Relaxed surfaces of SmRhIn (P-62m)

Miller indices refer to the conventional cell with roughly a = 7.5 Å, c = 4.0 Å. A slab's termination, or an adsorbate's site, needn't be the most stable one. Unless it was free, the lattice is the bulk crystal's, which may come from another functional.

A (11-21) slab (9 In, 9 Rh and 9 Sm atoms), relaxed in RPBE with the first 9 atoms held:
27
Lattice="8.6688 0 0 -1.4995 8.5381 0 0 0 22.4177" pbc="T T F"
Rh 6.224 0.53 10.513
Rh -0.555 6.222 10.513
Sm 6.547 3.583 10.768
Sm 2.396 7.068 10.768
In 3.694 1.783 11.218
In 1.117 3.947 11.218
Sm 0.506 0.603 11.394
Rh 3.78 4.502 11.905
In 5.584 6.65 11.886
Rh 6.348 3.933 8.048
Rh 2.775 6.932 8.048
Sm 4.696 1.287 8.145
Sm 0.455 4.848 8.145
In 8.005 1.701 8.329
In 0.291 8.179 8.329
Sm 5.78 6.884 8.694
In 3.706 4.413 8.917
Rh 1.922 2.288 9.147
Rh 2.883 0.055 13.353
Rh -0.445 2.849 13.353
Sm 5.908 0.81 13.451
Sm -0.225 5.959 13.451
Sm 2.431 2.895 14.007
In 5.667 4.169 14.136
In 3.126 6.302 14.136
Rh 5.857 6.975 14.517
In 0.402 0.478 14.742

A (11-21) slab (9 In, 9 Rh and 9 Sm atoms), relaxed in RPBE with the first 15 atoms held:
27
Lattice="8.6688 0 0 -1.4995 8.5381 0 0 0 22.4177" pbc="T T F"
Rh 6.348 3.933 6.798
Rh 2.775 6.932 6.798
Sm 4.696 1.287 6.895
Sm 0.455 4.848 6.895
In 8.005 1.701 7.079
In 0.291 8.179 7.079
Sm 5.78 6.884 7.444
In 3.706 4.413 7.667
Rh 1.922 2.288 7.897
Rh 6.224 0.53 9.263
Rh -0.555 6.222 9.263
Sm 6.547 3.583 9.518
Sm 2.396 7.068 9.518
In 3.694 1.783 9.968
In 1.117 3.947 9.968
Sm 0.544 0.647 10.124
In 5.562 6.624 10.58
Rh 3.735 4.448 10.78
Rh 2.871 0.038 12.1
Rh -0.459 2.834 12.1
Sm 5.914 0.798 12.179
Sm -0.237 5.963 12.179
Sm 2.413 2.873 12.787
In 5.686 4.147 12.893
In 3.101 6.318 12.893
Rh 5.835 6.949 13.223
In 0.379 0.451 13.478

A (11-21) slab (9 In, 9 Rh and 9 Sm atoms), relaxed in RPBE with the first 14 atoms held:
27
Lattice="8.6688 0 0 -1.4995 8.5381 0 0 0 22.4177" pbc="T T F"
In 0.402 0.478 6.426
Rh 5.857 6.975 6.651
In 5.667 4.169 7.032
In 3.126 6.302 7.032
Sm 2.431 2.895 7.16
Sm 5.908 0.81 7.717
Sm -0.225 5.959 7.717
Rh 2.883 0.055 7.815
Rh -0.445 2.849 7.815
Rh 3.78 4.502 9.263
In 5.584 6.65 9.282
Sm 0.506 0.603 9.774
In 3.694 1.783 9.949
In 1.117 3.947 9.949
Sm 6.542 3.579 10.37
Sm 2.393 7.063 10.37
Rh 6.212 0.507 10.689
Rh -0.576 6.206 10.689
Rh 1.922 2.289 12.022
In 3.705 4.412 12.253
Sm 5.776 6.879 12.486
In 8.003 1.7 12.832
In 0.29 8.176 12.832
Sm 4.69 1.286 13.026
Sm 0.455 4.841 13.026
Rh 6.354 3.933 13.095
Rh 2.775 6.938 13.095

A (11-21) slab with H added as an adsorbate (1 H, 9 In, 9 Rh and 9 Sm atoms), relaxed in RPBE with the first 14 atoms held:
28
Lattice="8.6688 0 0 -1.4995 8.5381 0 0 0 22.4177" pbc="T T F"
In 0.402 0.478 6.426
Rh 5.857 6.975 6.651
In 5.667 4.169 7.032
In 3.126 6.302 7.032
Sm 2.431 2.895 7.16
Sm 5.908 0.81 7.717
Sm -0.225 5.959 7.717
Rh 2.883 0.055 7.815
Rh -0.445 2.849 7.815
Rh 3.78 4.502 9.263
In 5.584 6.65 9.282
Sm 0.506 0.603 9.774
In 3.694 1.783 9.949
In 1.117 3.947 9.949
Sm 6.567 3.601 10.345
Sm 2.411 7.091 10.345
Rh 6.241 0.548 10.693
Rh -0.54 6.242 10.693
Rh 2.109 2.512 12.13
In 3.866 4.605 12.227
Sm 5.892 7.017 12.487
In 8.11 1.817 12.776
In 0.387 8.302 12.776
Sm 4.763 1.439 13.042
Sm 0.594 4.94 13.042
Rh 6.494 4.057 13.054
Rh 2.873 7.098 13.054
H 2.44 2.906 13.713

A (11-21) slab with H added as an adsorbate (1 H, 9 In, 9 Rh and 9 Sm atoms), relaxed in RPBE with the first 14 atoms held:
28
Lattice="8.6688 0 0 -1.4995 8.5381 0 0 0 22.4177" pbc="T T F"
In 0.402 0.478 6.426
Rh 5.857 6.975 6.651
In 5.667 4.169 7.032
In 3.126 6.302 7.032
Sm 2.431 2.895 7.16
Sm 5.908 0.81 7.717
Sm -0.225 5.959 7.717
Rh 2.883 0.055 7.815
Rh -0.445 2.849 7.815
Rh 3.78 4.502 9.263
In 5.584 6.65 9.282
Sm 0.506 0.603 9.774
In 3.694 1.783 9.949
In 1.117 3.947 9.949
Sm 6.542 3.569 10.359
Sm 2.406 7.058 10.361
Rh 6.194 0.519 10.646
Rh -0.57 6.215 10.659
Rh 1.907 2.279 11.996
In 3.723 4.374 12.254
Sm 5.8 6.849 12.539
In 7.979 1.716 12.792
In 0.305 8.179 12.798
Sm 4.689 1.279 13.034
Sm 0.45 4.879 13.039
Rh 2.801 6.927 13.072
Rh 6.371 3.979 13.156
H 6.95 5.332 14.117

A (11-21) slab with H added as an adsorbate (1 H, 9 In, 9 Rh and 9 Sm atoms), relaxed in RPBE with the first 15 atoms held:
28
Lattice="8.6688 0 0 -1.4995 8.5381 0 0 0 22.4177" pbc="T T F"
Rh 6.348 3.933 6.798
Rh 2.775 6.932 6.798
Sm 4.696 1.287 6.895
Sm 0.455 4.848 6.895
In 8.005 1.701 7.079
In 0.291 8.179 7.079
Sm 5.78 6.884 7.444
In 3.706 4.413 7.667
Rh 1.922 2.288 7.897
Rh 6.224 0.53 9.263
Rh -0.555 6.222 9.263
Sm 6.547 3.583 9.518
Sm 2.396 7.068 9.518
In 3.694 1.783 9.968
In 1.117 3.947 9.968
Sm 0.547 0.653 10.12
In 5.583 6.633 10.588
Rh 3.733 4.476 10.759
Rh 2.903 0.043 12.102
Sm 5.96 0.844 12.167
Rh -0.42 2.893 12.208
Sm -0.208 5.98 12.21
Sm 2.468 2.908 12.811
In 5.686 4.185 12.88
In 3.143 6.361 12.853
Rh 5.86 6.994 13.236
H 0.429 3.986 13.332
In 0.422 0.482 13.465

A (11-21) slab with OH added as an adsorbate (1 H, 9 In, 1 O, 9 Rh and 9 Sm atoms), relaxed in RPBE with the first 15 atoms held:
29
Lattice="8.6688 0 0 -1.4995 8.5381 0 0 0 22.4177" pbc="T T F"
Rh 6.348 3.933 6.798
Rh 2.775 6.932 6.798
Sm 4.696 1.287 6.895
Sm 0.455 4.848 6.895
In 8.005 1.701 7.079
In 0.291 8.179 7.079
Sm 5.78 6.884 7.444
In 3.706 4.413 7.667
Rh 1.922 2.288 7.897
Rh 6.224 0.53 9.263
Rh -0.555 6.222 9.263
Sm 6.547 3.583 9.518
Sm 2.396 7.068 9.518
In 3.694 1.783 9.968
In 1.117 3.947 9.968
Sm 0.535 0.66 10.112
In 5.548 6.689 10.597
Rh 3.773 4.43 10.817
Rh 1.275 8.498 12.008
Rh 8.163 2.848 12.074
Sm -0.208 5.991 12.156
Sm 5.83 0.884 12.347
In 5.784 4.254 12.804
Sm 2.528 2.814 12.859
In 3.091 6.313 12.855
Rh 5.783 6.997 13.255
In 0.34 0.491 13.426
O 4.49 2.114 13.967
H 4.68 2.015 14.914

A (11-21) slab with OH added as an adsorbate (1 H, 9 In, 1 O, 9 Rh and 9 Sm atoms), relaxed in RPBE with the first 14 atoms held:
29
Lattice="8.6688 0 0 -1.4995 8.5381 0 0 0 22.4177" pbc="T T F"
In 0.402 0.478 6.426
Rh 5.857 6.975 6.651
In 5.667 4.169 7.032
In 3.126 6.302 7.032
Sm 2.431 2.895 7.16
Sm 5.908 0.81 7.717
Sm -0.225 5.959 7.717
Rh 2.883 0.055 7.815
Rh -0.445 2.849 7.815
Rh 3.78 4.502 9.263
In 5.584 6.65 9.282
Sm 0.506 0.603 9.774
In 3.694 1.783 9.949
In 1.117 3.947 9.949
Sm 2.446 7.049 10.346
Sm 6.523 3.581 10.372
Rh 6.231 0.514 10.632
Rh -0.55 6.259 10.69
Rh 1.938 2.328 12.014
In 3.671 4.431 12.289
Sm 5.872 6.838 12.616
In 0.459 8.259 12.666
In 8.052 1.769 12.783
Sm 4.788 1.341 13.008
Rh 6.239 3.786 13.107
Sm 0.365 5.004 13.095
Rh 2.864 6.966 13.069
O 7.462 6.349 14.313
H 7.332 6.407 15.273

A (11-21) slab with OH added as an adsorbate (1 H, 9 In, 1 O, 9 Rh and 9 Sm atoms), relaxed in RPBE with the first 15 atoms held:
29
Lattice="8.6688 0 0 -1.4995 8.5381 0 0 0 22.4177" pbc="T T F"
Rh 6.348 3.933 6.798
Rh 2.775 6.932 6.798
Sm 4.696 1.287 6.895
Sm 0.455 4.848 6.895
In 8.005 1.701 7.079
In 0.291 8.179 7.079
Sm 5.78 6.884 7.444
In 3.706 4.413 7.667
Rh 1.922 2.288 7.897
Rh 6.224 0.53 9.263
Rh -0.555 6.222 9.263
Sm 6.547 3.583 9.518
Sm 2.396 7.068 9.518
In 3.694 1.783 9.968
In 1.117 3.947 9.968
Sm 0.545 0.649 10.087
In 5.574 6.638 10.576
Rh 3.749 4.465 10.84
Sm 5.907 0.79 12.149
Rh 8.131 2.784 12.058
Sm -0.244 5.955 12.149
Rh 1.336 8.49 12.058
In 5.719 4.138 12.833
In 3.087 6.349 12.833
Sm 2.386 2.842 12.961
Rh 5.796 6.903 13.239
In 0.336 0.4 13.406
O 2.884 3.435 14.929
H 3.113 3.707 15.826

A (11-21) slab (12 In, 12 Rh and 12 Sm atoms), relaxed in r2SCAN with the first 18 atoms held:
36
Lattice="8.528 0 0 -1.4734 8.3998 0 0 0 25.0436" pbc="T T F"
Rh 6.124 0.523 10.468
Rh -0.543 6.123 10.468
Sm 6.45 3.523 10.716
Sm 2.356 6.962 10.716
In 3.632 1.762 11.159
In 1.108 3.882 11.159
Sm 0.496 0.59 11.341
Rh 3.721 4.43 11.837
In 5.492 6.539 11.825
Rh 7.985 2.738 13.206
Rh 1.317 8.338 13.206
Sm 5.69 0.777 13.455
Sm -0.217 5.739 13.455
In 5.492 3.978 13.897
In 2.969 6.097 13.897
Sm 2.356 2.805 14.079
In 0.298 0.355 14.563
Rh 5.581 6.645 14.575
Rh 6.216 3.832 8.046
Rh 2.7 6.785 8.046
Sm 4.621 1.258 8.125
Sm 0.441 4.769 8.125
In 7.872 1.656 8.335
In 0.271 8.04 8.335
Sm 5.677 6.76 8.665
In 3.637 4.33 8.936
Rh 1.88 2.239 9.125
Rh 4.723 2.251 15.99
Rh 1.402 5.041 15.99
Sm 7.655 3.013 16.115
Sm 1.645 8.061 16.115
In 6.418 0.023 16.748
Sm 4.26 5.072 16.665
In -1.086 6.325 16.748
Rh 0.57 0.678 17.149
In 2.257 2.687 17.336

A (11-21) slab (12 In, 12 Rh and 12 Sm atoms), relaxed in r2SCAN with the first 18 atoms held:
36
Lattice="8.528 0 0 -1.4734 8.3998 0 0 0 25.0436" pbc="T T F"
Rh 6.216 3.832 6.796
Rh 2.7 6.785 6.796
Sm 4.621 1.258 6.875
Sm 0.441 4.769 6.875
In 7.872 1.656 7.085
In 0.271 8.04 7.085
Sm 5.677 6.76 7.415
In 3.637 4.33 7.686
Rh 1.88 2.239 7.875
Rh 6.124 0.523 9.218
Rh -0.543 6.123 9.218
Sm 6.45 3.523 9.466
Sm 2.356 6.962 9.466
In 3.632 1.762 9.909
In 1.108 3.882 9.909
Sm 0.496 0.59 10.091
Rh 3.721 4.43 10.587
In 5.492 6.539 10.575
Rh 7.993 2.709 12.009
Rh 1.288 8.341 12.009
Sm 5.657 0.748 12.224
Sm -0.241 5.701 12.224
In 5.483 3.912 12.632
In 2.906 6.076 12.632
Sm 2.348 2.795 12.809
In 0.243 0.289 13.234
Rh 5.501 6.55 13.389
Rh 4.679 2.197 14.727
Rh 1.356 4.988 14.727
Sm 7.624 2.948 14.863
Sm 1.586 8.019 14.863
Sm 4.204 5.006 15.411
In 7.398 6.268 15.492
In 4.895 8.369 15.492
Rh 0.517 0.615 15.847
In 2.203 2.624 16.074

A (11-21) slab (12 In, 12 Rh and 12 Sm atoms), relaxed in r2SCAN with the first 18 atoms held:
36
Lattice="8.528 0 0 -1.4734 8.3998 0 0 0 25.0436" pbc="T T F"
In 2.257 2.687 6.458
Rh 0.57 0.678 6.645
In 6.418 0.023 7.046
In -1.086 6.325 7.046
Sm 4.26 5.072 7.128
Sm 7.655 3.013 7.679
Sm 1.645 8.061 7.679
Rh 4.723 2.251 7.804
Rh 1.402 5.041 7.804
In 0.298 0.355 9.231
Rh 5.581 6.645 9.218
Sm 2.356 2.805 9.715
In 5.492 3.978 9.896
In 2.969 6.097 9.896
Sm 5.69 0.777 10.339
Sm -0.217 5.739 10.339
Rh 7.985 2.738 10.587
Rh 1.317 8.338 10.587
Rh 3.726 4.437 11.953
In 5.497 6.545 11.982
Sm 0.52 0.619 12.472
In 3.669 1.776 12.609
In 1.116 3.921 12.609
Sm 6.459 3.513 13.084
Sm 2.344 6.969 13.084
Rh 6.142 0.494 13.441
Rh -0.575 6.135 13.441
Rh 1.881 2.239 14.639
In 3.641 4.335 14.834
Sm 5.675 6.757 15.184
In 7.878 1.665 15.476
In 0.279 8.047 15.476
Sm 4.608 1.277 15.684
Rh 6.217 3.842 15.746
Sm 0.462 4.759 15.684
Rh 2.71 6.788 15.746
